Relaxed structures from a DFT study of S in place of N at the 180° domain wall on (10-10) in wurtzite AlN

They can include metastable forms and reference structures, such as a clean host or a free molecule. Learned potentials proposed many of the starting structures, and made any amorphous part.

The defect with the wall at one place (Al108N107S, charge +1), relaxed in r2SCAN+rVV10:
216
Lattice="9.9454 0 0 0 9.3111 0 -0.0006 1.5534 24.2525" pbc="T T T"
N 2.724 2.242 0.943
Al 4.643 2.242 0.947
N 7.695 2.242 0.941
Al 9.614 2.242 0.946
N 2.724 5.347 0.944
Al 4.643 5.347 0.947
N 7.695 5.347 0.941
Al 9.614 5.347 0.947
N 2.724 8.451 0.942
Al 4.642 8.451 0.946
N 7.695 8.451 0.94
Al 9.614 8.451 0.945
N 0.253 0.691 1.81
Al 2.14 0.691 1.8
N 5.225 0.691 1.813
Al 7.111 0.691 1.798
N 0.253 3.794 1.808
Al 2.14 3.794 1.799
N 5.225 3.795 1.812
Al 7.111 3.794 1.797
N 0.253 6.9 1.809
Al 2.14 6.899 1.799
N 5.225 6.899 1.812
Al 7.111 6.899 1.797
N 2.728 0.691 3.601
Al 4.622 0.691 3.6
N 7.701 0.691 3.598
Al 9.595 0.691 3.596
N 2.729 3.794 3.6
Al 4.622 3.794 3.599
N 7.701 3.794 3.596
Al 9.595 3.793 3.593
N 2.729 6.9 3.6
Al 4.622 6.9 3.599
N 7.701 6.9 3.596
Al 9.595 6.901 3.593
N 0.24 2.242 4.487
Al 2.139 2.243 4.485
N 5.212 2.243 4.493
Al 7.11 2.243 4.481
N 0.243 5.347 4.476
Al 2.14 5.347 4.481
N 5.213 5.347 4.489
Al 7.109 5.347 4.476
N 0.241 8.452 4.488
Al 2.139 8.451 4.485
N 5.213 8.451 4.494
Al 7.11 8.451 4.481
Al 9.592 5.347 6.248
N 2.721 2.241 6.286
Al 4.618 2.243 6.276
N 7.694 2.244 6.28
Al 9.591 2.242 6.267
N 2.725 5.347 6.281
Al 4.619 5.347 6.271
N 7.695 5.347 6.273
N 2.721 8.453 6.286
Al 4.618 8.451 6.276
N 7.694 8.45 6.281
Al 9.591 8.452 6.267
N 0.239 3.802 7.149
N 0.238 6.892 7.149
N 0.231 0.691 7.173
Al 2.128 0.691 7.171
N 5.204 0.692 7.179
Al 7.101 0.692 7.159
Al 2.135 3.796 7.164
N 5.205 3.797 7.176
Al 7.099 3.798 7.155
Al 2.135 6.898 7.165
N 5.205 6.897 7.176
Al 7.099 6.896 7.155
Al 9.589 3.819 8.911
Al 9.589 6.875 8.911
N 2.703 0.691 8.98
Al 4.6 0.691 8.957
N 7.688 0.691 8.964
Al 9.583 0.692 8.95
N 2.713 3.797 8.971
Al 4.609 3.803 8.957
N 7.692 3.8 8.955
N 2.713 6.897 8.971
Al 4.609 6.891 8.957
N 7.692 6.894 8.955
N 5.192 2.245 9.849
Al 7.07 2.249 9.812
N 0.228 2.273 9.821
Al 7.096 5.347 9.847
N 0.228 8.421 9.821
N 5.192 8.448 9.849
Al 7.07 8.445 9.813
Al 2.135 2.247 9.865
N 0.225 5.347 9.861
Al 2.128 5.347 9.856
N 5.202 5.347 9.872
Al 2.135 8.447 9.865
Al 9.474 2.492 11.51
Al 9.474 8.202 11.51
Al 4.655 2.277 11.649
N 7.633 2.274 11.623
N 7.708 5.347 11.647
Al 4.655 8.417 11.649
N 7.633 8.42 11.623
N 2.769 2.261 11.661
N 2.724 5.347 11.657
Al 4.608 5.347 11.668
Al 9.595 5.347 11.665
N 2.769 8.432 11.661
N 0.235 3.826 12.543
Al 2.164 3.797 12.537
Al 7.094 3.819 12.535
N 0.235 6.868 12.543
Al 2.164 6.896 12.537
Al 7.094 6.874 12.535
N 5.148 10.002 12.549
Al 7.112 10.002 12.517
N 5.196 3.811 12.553
N 5.196 6.883 12.553
S 0.17 10.003 12.552
Al 2.495 10.002 12.604
Al 0.343 3.797 14.436
N 2.26 3.789 14.414
Al 5.322 3.801 14.435
N 7.246 3.794 14.405
Al 0.343 6.897 14.436
N 2.26 6.904 14.414
Al 5.322 6.892 14.435
N 7.246 6.899 14.405
Al 5.323 10.002 14.444
N 7.234 10.002 14.394
N 2.339 10.002 14.475
Al 0.466 10.002 14.727
Al 7.82 2.241 15.284
Al 2.882 2.276 15.325
N 4.756 2.252 15.303
Al 2.842 5.347 15.287
N 4.731 5.347 15.297
Al 7.823 5.347 15.286
N 9.71 5.347 15.299
Al 2.882 8.418 15.325
N 4.756 8.442 15.303
Al 7.82 8.453 15.284
N 9.718 2.266 15.354
N 9.718 8.428 15.354
N 2.258 2.248 17.099
Al 5.345 2.245 17.107
N 7.237 2.242 17.08
Al 0.361 5.347 17.104
N 2.257 5.347 17.082
Al 5.334 5.347 17.098
N 7.229 5.347 17.076
N 2.258 8.446 17.099
Al 5.345 8.448 17.107
N 7.237 8.451 17.08
Al 0.363 2.27 17.155
Al 0.363 8.424 17.155
Al 2.848 3.803 17.995
N 4.744 3.796 17.982
Al 7.813 3.799 17.985
N 9.71 3.812 18.004
Al 2.848 6.891 17.995
N 4.744 6.897 17.982
Al 7.813 6.895 17.985
N 9.71 6.882 18.004
Al 2.85 10.002 17.994
N 4.746 10.003 17.979
Al 7.82 10.002 17.985
N 9.721 10.003 17.991
Al 0.354 3.802 19.797
N 2.252 3.798 19.776
Al 5.327 3.796 19.783
N 7.224 3.796 19.77
Al 0.354 6.892 19.798
N 2.252 6.897 19.776
Al 5.327 6.898 19.783
N 7.224 6.899 19.77
Al 0.357 10.003 19.794
N 2.254 10.003 19.775
Al 5.329 10.003 19.782
N 7.227 10.003 19.769
Al 2.844 2.244 20.668
N 4.738 2.244 20.664
Al 7.815 2.244 20.664
N 9.71 2.245 20.669
Al 2.844 5.347 20.672
N 4.737 5.347 20.667
Al 7.813 5.347 20.667
N 9.707 5.347 20.68
N 9.71 8.45 20.669
Al 2.844 8.45 20.668
N 4.738 8.451 20.664
Al 7.815 8.45 20.664
N 7.212 2.244 22.45
Al 0.353 2.244 22.47
N 2.24 2.244 22.453
Al 5.326 2.244 22.466
Al 0.353 5.348 22.476
N 2.24 5.348 22.457
Al 5.326 5.348 22.468
N 7.212 5.348 22.453
Al 0.353 8.451 22.47
N 2.24 8.451 22.453
Al 5.326 8.451 22.466
N 7.213 8.451 22.45
Al 2.823 3.795 23.321
N 4.742 3.795 23.323
Al 7.795 3.795 23.319
N 9.714 3.795 23.325
Al 2.823 6.9 23.322
N 4.742 6.9 23.323
Al 7.795 6.9 23.319
N 9.714 6.901 23.325
Al 2.823 10.003 23.32
N 4.742 10.003 23.322
Al 7.795 10.004 23.317
N 9.714 10.004 23.322

The defect with the wall at one place (Al108N107S, charge +1), relaxed in r2SCAN+rVV10:
216
Lattice="9.9454 0 0 0 9.3111 0 -0.0006 1.5534 24.2525" pbc="T T T"
N 2.726 2.242 0.942
Al 4.645 2.242 0.947
N 7.698 2.242 0.942
Al 9.617 2.242 0.946
N 2.726 5.347 0.943
Al 4.645 5.347 0.947
N 7.698 5.347 0.942
Al 9.617 5.347 0.946
N 2.726 8.451 0.941
Al 4.645 8.451 0.946
N 7.698 8.451 0.941
Al 9.617 8.451 0.944
N 0.256 0.691 1.81
Al 2.143 0.691 1.8
N 5.229 0.691 1.813
Al 7.115 0.691 1.799
N 0.256 3.794 1.808
Al 2.143 3.794 1.799
N 5.229 3.794 1.811
Al 7.115 3.794 1.798
N 0.257 6.9 1.808
Al 2.143 6.899 1.798
N 5.229 6.899 1.811
Al 7.115 6.899 1.798
N 2.734 0.691 3.599
Al 4.628 0.691 3.6
N 7.707 0.691 3.599
Al 9.601 0.691 3.596
N 2.735 3.794 3.599
Al 4.628 3.794 3.599
N 7.707 3.794 3.598
Al 9.601 3.793 3.594
N 2.735 6.9 3.598
Al 4.628 6.9 3.599
N 7.707 6.9 3.598
Al 9.601 6.901 3.594
N 0.247 2.242 4.488
Al 2.146 2.242 4.484
N 5.22 2.243 4.493
Al 7.117 2.243 4.483
N 0.249 5.347 4.477
Al 2.147 5.347 4.48
N 5.22 5.347 4.489
Al 7.117 5.347 4.479
N 0.248 8.451 4.488
Al 2.146 8.451 4.484
N 5.22 8.45 4.493
Al 7.117 8.451 4.483
N 2.731 2.242 6.284
Al 4.628 2.243 6.275
N 7.704 2.244 6.283
Al 9.601 2.242 6.268
N 2.734 5.347 6.278
Al 4.628 5.347 6.271
N 7.704 5.347 6.277
Al 9.6 5.347 6.252
N 2.731 8.452 6.285
Al 4.628 8.451 6.276
N 7.704 8.45 6.283
Al 9.601 8.452 6.268
N 0.242 0.691 7.174
Al 2.139 0.691 7.168
N 5.215 0.691 7.178
Al 7.113 0.691 7.163
N 0.247 3.801 7.153
Al 2.145 3.797 7.162
N 5.215 3.797 7.175
Al 7.111 3.798 7.161
N 0.247 6.892 7.153
Al 2.145 6.897 7.162
N 5.216 6.897 7.175
Al 7.111 6.896 7.161
Al 9.599 3.817 8.916
Al 9.599 6.877 8.916
N 2.717 0.691 8.976
Al 4.615 0.691 8.956
N 7.703 0.691 8.969
Al 9.597 0.691 8.952
N 2.725 3.799 8.965
Al 4.621 3.802 8.954
N 7.703 3.799 8.963
N 2.725 6.895 8.965
Al 4.621 6.891 8.954
N 7.703 6.895 8.963
N 5.212 2.246 9.847
Al 7.091 2.246 9.827
N 0.24 2.271 9.827
N 0.24 8.423 9.827
N 5.212 8.448 9.847
Al 7.09 8.448 9.827
Al 2.149 2.251 9.858
N 0.236 5.347 9.861
Al 2.14 5.347 9.857
N 5.211 5.347 9.872
Al 7.108 5.347 9.857
Al 2.149 8.443 9.858
Al 9.492 2.466 11.524
Al 9.492 8.228 11.523
N 2.789 2.275 11.643
Al 4.68 2.281 11.64
N 7.644 2.265 11.647
N 2.789 8.419 11.643
Al 4.68 8.413 11.64
N 7.644 8.429 11.647
N 2.72 5.347 11.659
Al 4.615 5.347 11.659
N 7.705 5.347 11.658
Al 9.603 5.347 11.656
N 0.241 3.822 12.562
Al 2.147 3.796 12.554
N 5.211 3.812 12.575
Al 7.087 3.82 12.57
N 0.241 6.872 12.562
Al 2.147 6.898 12.554
N 5.211 6.882 12.575
Al 7.087 6.875 12.57
S 0.282 10.003 12.594
Al 2.534 10.003 12.562
N 5.179 10.003 12.569
Al 7.102 10.003 12.561
N 2.721 3.791 14.352
Al 4.611 3.803 14.375
N 7.708 3.796 14.35
Al 9.594 3.799 14.377
N 2.721 6.903 14.352
Al 4.611 6.891 14.375
N 7.708 6.898 14.35
Al 9.594 6.895 14.377
N 2.792 10.003 14.401
Al 4.672 10.003 14.422
N 7.65 10.003 14.39
Al 9.48 10.003 14.691
Al 2.163 2.244 15.249
N 5.201 2.264 15.25
Al 7.097 2.274 15.248
N 0.229 5.347 15.236
Al 2.147 5.347 15.232
N 5.203 5.347 15.236
Al 7.125 5.347 15.235
N 5.201 8.43 15.25
Al 7.097 8.42 15.248
Al 2.163 8.45 15.249
N 0.23 2.269 15.292
N 0.23 8.425 15.292
N 2.27 2.245 17.119
Al 5.307 2.249 17.138
N 7.23 2.246 17.112
Al 0.337 5.347 17.126
N 2.257 5.347 17.103
Al 5.311 5.347 17.123
N 7.232 5.347 17.103
N 2.27 8.449 17.119
Al 5.307 8.445 17.138
N 7.23 8.448 17.112
Al 0.36 2.263 17.171
Al 0.36 8.431 17.171
Al 2.845 3.803 17.984
N 4.729 3.801 17.989
Al 7.813 3.799 17.983
N 9.699 3.806 18.001
Al 2.845 6.892 17.984
N 4.729 6.894 17.989
Al 7.812 6.896 17.983
N 9.699 6.888 18.001
Al 2.848 10.003 17.987
N 4.732 10.003 17.986
Al 7.809 10.003 17.983
N 9.702 10.003 17.983
Al 0.353 3.802 19.798
N 2.248 3.798 19.773
Al 5.325 3.798 19.789
N 7.22 3.797 19.772
Al 0.353 6.893 19.798
N 2.248 6.897 19.773
Al 5.325 6.897 19.789
N 7.22 6.898 19.772
Al 0.352 10.003 19.793
N 2.247 10.003 19.772
Al 5.327 10.003 19.789
N 7.222 10.003 19.772
Al 2.838 2.245 20.664
N 4.734 2.244 20.665
Al 7.811 2.245 20.664
N 9.706 2.245 20.666
Al 2.839 5.348 20.668
N 4.734 5.348 20.669
Al 7.81 5.348 20.667
N 9.704 5.348 20.676
Al 7.811 8.45 20.664
Al 2.838 8.45 20.664
N 4.734 8.451 20.665
N 9.706 8.45 20.666
Al 0.353 2.244 22.468
N 2.239 2.244 22.452
Al 5.325 2.244 22.467
N 7.211 2.244 22.451
Al 0.353 5.348 22.474
N 2.239 5.348 22.455
Al 5.325 5.348 22.47
N 7.211 5.348 22.454
Al 0.353 8.451 22.469
N 2.239 8.451 22.452
Al 5.325 8.451 22.467
N 7.212 8.451 22.452
Al 2.823 3.795 23.32
N 4.742 3.795 23.323
Al 7.795 3.795 23.319
N 9.714 3.795 23.323
Al 2.823 6.9 23.32
N 4.742 6.9 23.323
Al 7.795 6.9 23.32
N 9.714 6.901 23.324
Al 2.823 10.004 23.318
N 4.742 10.004 23.322
Al 7.795 10.004 23.318
N 9.714 10.004 23.321
